Relaxed structures from a DFT study of a free-standing 1.14 nm thick (100) film of Rh (Fm-3m); 6 atomic layers, with 6.9 H atoms/nm² adsorbed in an ordered layer on the top face

They can include metastable forms, forms that only their symmetry keeps from distorting, and reference structures, such as a clean host or a free molecule. Many lattices were held, and may come from another functional.

A film (1 H and 12 Rh atoms), relaxed in PBEsol:
13
Lattice="2.6902 2.6902 0 -2.6902 2.6902 0 0 0 24.5" pbc="T T F"
Rh -1.336 1.348 7.632
Rh -1.336 4.038 7.632
Rh -2.683 2.692 9.422
Rh 0.008 2.692 9.426
Rh -1.341 1.346 11.304
Rh -1.341 4.035 11.304
Rh -0.001 2.689 13.195
Rh 0 5.379 13.193
Rh 1.341 1.343 15.08
Rh 1.341 4.032 15.08
Rh -0.005 2.687 16.883
Rh 2.683 2.687 16.868
H 2.628 2.7 18.444

A film (1 H and 12 Rh atoms), relaxed in PBEsol:
13
Lattice="2.6902 2.6902 0 -2.6902 2.6902 0 0 0 24.5" pbc="T T F"
Rh -1.344 1.348 7.606
Rh 1.346 1.348 7.607
Rh 0 0.003 9.399
Rh 0.001 2.692 9.399
Rh 1.345 1.347 11.279
Rh 1.341 4.036 11.279
Rh -0.009 2.697 13.171
Rh 2.681 2.685 13.171
Rh -1.338 1.344 15.046
Rh 1.336 1.344 15.049
Rh -2.678 2.689 16.862
Rh 0.012 2.688 16.862
H 0.625 1.342 17.838

A film (1 H and 12 Rh atoms), relaxed in PBEsol:
13
Lattice="2.6902 2.6902 0 -2.6902 2.6902 0 0 0 24.5" pbc="T T F"
Rh -1.297 3.967 7.651
Rh 1.394 3.966 7.652
Rh 0.048 2.621 9.445
Rh 0.049 5.312 9.445
Rh -1.295 3.967 11.327
Rh 1.391 3.967 11.327
Rh 0.048 2.628 13.22
Rh 0.048 5.305 13.22
Rh -1.311 3.967 15.099
Rh 1.398 3.967 15.1
Rh 0.037 2.616 16.912
Rh 0.037 5.317 16.912
H -0.144 1.276 18.031

A film (1 H and 12 Rh atoms), relaxed in PBEsol:
13
Lattice="2.6902 2.6902 0 -2.6902 2.6902 0 0 0 24.5" pbc="T T F"
Rh 1.311 1.345 7.616
Rh 1.311 4.036 7.612
Rh -0.034 2.69 9.407
Rh 2.656 2.69 9.407
Rh 1.311 1.345 11.287
Rh 1.311 4.036 11.286
Rh -0.034 2.69 13.181
Rh 2.656 2.69 13.181
Rh 1.311 1.345 15.055
Rh 1.311 4.036 15.051
Rh -0.034 2.69 16.882
Rh 2.656 2.69 16.882
H 1.311 1.345 17.46

A film (1 H and 12 Rh atoms), relaxed in r2SCAN:
13
Lattice="2.6902 2.6902 0 -2.6902 2.6902 0 0 0 24.5" pbc="T T F"
Rh 1.311 1.345 7.547
Rh 1.311 4.036 7.548
Rh -0.034 2.69 9.367
Rh 2.656 2.69 9.367
Rh 1.311 1.345 11.265
Rh 1.311 4.036 11.268
Rh -0.034 2.69 13.188
Rh 2.656 2.69 13.188
Rh 1.311 1.345 15.086
Rh 1.311 4.036 15.079
Rh -0.034 2.69 16.937
Rh 2.656 2.69 16.937
H 1.311 1.345 17.533

A film (1 H and 12 Rh atoms), relaxed in r2SCAN:
13
Lattice="2.6902 2.6902 0 -2.6902 2.6902 0 0 0 24.5" pbc="T T F"
Rh -1.301 1.314 7.565
Rh -1.304 4.004 7.565
Rh -2.647 2.66 9.383
Rh 0.043 2.658 9.383
Rh -1.302 1.314 11.287
Rh -1.297 4.004 11.287
Rh -2.643 2.652 13.203
Rh 0.047 2.667 13.203
Rh -1.287 1.314 15.105
Rh -1.305 4.004 15.105
Rh -2.639 2.665 16.943
Rh 0.051 2.654 16.943
H 0.072 1.314 18.071
